Relaxed crystal structures

Sr3BiO (Pm-3m), relaxed in r2SCAN+rVV10:
{"group": "Pm-3m", "cell": {"a": 5.131}, "sites": [["Sr", "3c", 0, 0.5, 0.5], ["Bi", "1a", 0, 0, 0], ["O", "1b", 0.5, 0.5, 0.5]]}

Ra3BiO (Pm-3m), relaxed in r2SCAN+rVV10:
{"group": "Pm-3m", "cell": {"a": 5.595}, "sites": [["Ra", "3c", 0, 0.5, 0.5], ["Bi", "1a", 0, 0, 0], ["O", "1b", 0.5, 0.5, 0.5]]}

Ba3SbO (Pm-3m), relaxed in r2SCAN+rVV10:
{"group": "Pm-3m", "cell": {"a": 5.37}, "sites": [["Ba", "3c", 0, 0.5, 0.5], ["Sb", "1a", 0, 0, 0], ["O", "1b", 0.5, 0.5, 0.5]]}

Ra3SbO (Pm-3m), relaxed in r2SCAN+rVV10:
{"group": "Pm-3m", "cell": {"a": 5.55}, "sites": [["Ra", "3c", 0, 0.5, 0.5], ["Sb", "1a", 0, 0, 0], ["O", "1b", 0.5, 0.5, 0.5]]}

Ca3BiO (Pm-3m), relaxed in r2SCAN+rVV10:
{"group": "Pm-3m", "cell": {"a": 4.824}, "sites": [["Ca", "3c", 0, 0.5, 0.5], ["Bi", "1a", 0, 0, 0], ["O", "1b", 0.5, 0.5, 0.5]]}

Ba3OTe (Pm-3m), relaxed in r2SCAN+rVV10:
{"group": "Pm-3m", "cell": {"a": 5.337}, "sites": [["Ba", "3c", 0, 0.5, 0.5], ["Te", "1a", 0, 0, 0], ["O", "1b", 0.5, 0.5, 0.5]]}
